Relaxed structures from a DFT study of these cases:
- bulk wurtzite Al0.75Y0.25N; ordered alloy with zigzag chains of the rarer cation, stress-free
- bulk rock-salt NbN; stress-free
- a shorted capacitor of wurtzite Al0.75Y0.25N (0001) between N-ended NbN(111) electrodes; 8 cation planes thick, ordered alloy with zigzag chains of the rarer cation, rock-salt NbN strained to fit the film, abrupt single-domain model

They can include metastable forms, forms that only their symmetry keeps from distorting, and reference structures, such as a clean host or a free molecule. Many lattices were held, and may come from another functional. Learned potentials proposed many of the starting structures, and made any amorphous part.

A periodic stack of film and electrode (24 Al, 48 N, 12 Nb and 8 Y atoms), relaxed in r2SCAN+rVV10 with its third lattice vector free:
92
Lattice="6.4984 0 0 -3.4412 5.7344 0 -1.85 0.9525 30.1193" pbc="T T T"
Al -1.723 2.903 0.039
N 1.509 3.128 1.819
N -0.031 5.682 1.807
N -1.764 2.915 1.917
N -3.518 5.755 2.38
Al 4.848 0.987 2.518
Al -0.118 3.89 2.479
Al 3.091 3.91 2.523
Y 1.75 1.114 2.69
N 4.488 1.084 4.372
N 3.011 3.556 4.381
N -0.211 3.841 4.432
N 1.587 1.021 4.975
Al -1.866 2.848 5.027
Y 2.777 5.637 5.085
Al 1.422 2.9 5.152
Al -0.275 5.723 5.151
N -1.787 2.894 6.992
N 1.459 3.172 6.982
N -0.014 5.629 6.981
N -3.598 5.707 7.436
Y 1.692 1.082 7.641
Al -0.159 3.871 7.622
Al 4.781 1.001 7.685
Al 3.073 3.846 7.684
N 4.53 1.103 9.527
N 3.044 3.578 9.527
N -0.215 3.839 9.566
N 1.6 1.028 9.989
Al -1.84 2.864 10.169
Al 1.431 2.893 10.233
Y -3.691 5.652 10.225
Al -0.275 5.736 10.233
N -1.78 2.9 12.121
N 1.465 3.172 12.074
N -0.013 5.636 12.075
N -3.58 5.72 12.569
Al -0.152 3.878 12.735
Al 4.777 1.011 12.79
Y 1.727 1.105 12.784
Al 3.079 3.84 12.789
N 4.496 1.102 14.631
N 3.026 3.547 14.628
N -0.223 3.836 14.7
N 1.604 1.032 15.118
Y -3.693 5.649 15.223
Al -1.866 2.849 15.309
Al 1.426 2.893 15.378
Al -0.28 5.735 15.379
N 1.431 3.135 17.233
N -0.066 5.629 17.236
N -1.823 2.875 17.28
N -3.658 5.67 17.468
Y 1.581 1.024 17.832
Al -0.188 3.858 17.821
Al 4.788 0.943 17.91
Al 3.018 3.881 17.927
N 4.743 1.021 19.821
N 3.065 3.779 19.836
N -0.205 3.871 19.776
N 1.556 1.048 20.09
Nb 3.265 1.994 20.715
Nb -1.638 4.721 20.921
Nb -0.081 1.96 21.009
Nb 1.346 4.762 21
N -1.884 2.847 22.066
N -0.316 5.882 22.075
N 1.551 2.958 22.21
N -3.551 5.721 22.163
Nb -0.275 3.907 23.158
Nb 4.655 0.925 23.307
Nb 1.164 1.244 23.444
Nb 2.768 4.098 23.622
N -1.928 4.881 24.429
N 3.046 2.018 24.47
N -0.31 2.056 24.475
N 1.232 4.851 24.556
Nb -0.313 5.778 25.551
Nb -1.829 2.65 25.749
N 4.496 1.074 26.698
N -0.453 3.919 26.851
N 1.515 0.98 26.989
N 3.03 3.683 26.984
Nb 1.345 2.874 27.389
Nb -2.094 4.919 27.918
Y -1.846 1.044 28.952
N -0.628 5.633 29.325
N 1.286 2.887 29.431
N -3.406 5.601 29.389
N -1.972 3.202 29.454
Al -0.399 3.942 30.105
Al -1.999 6.682 30.101
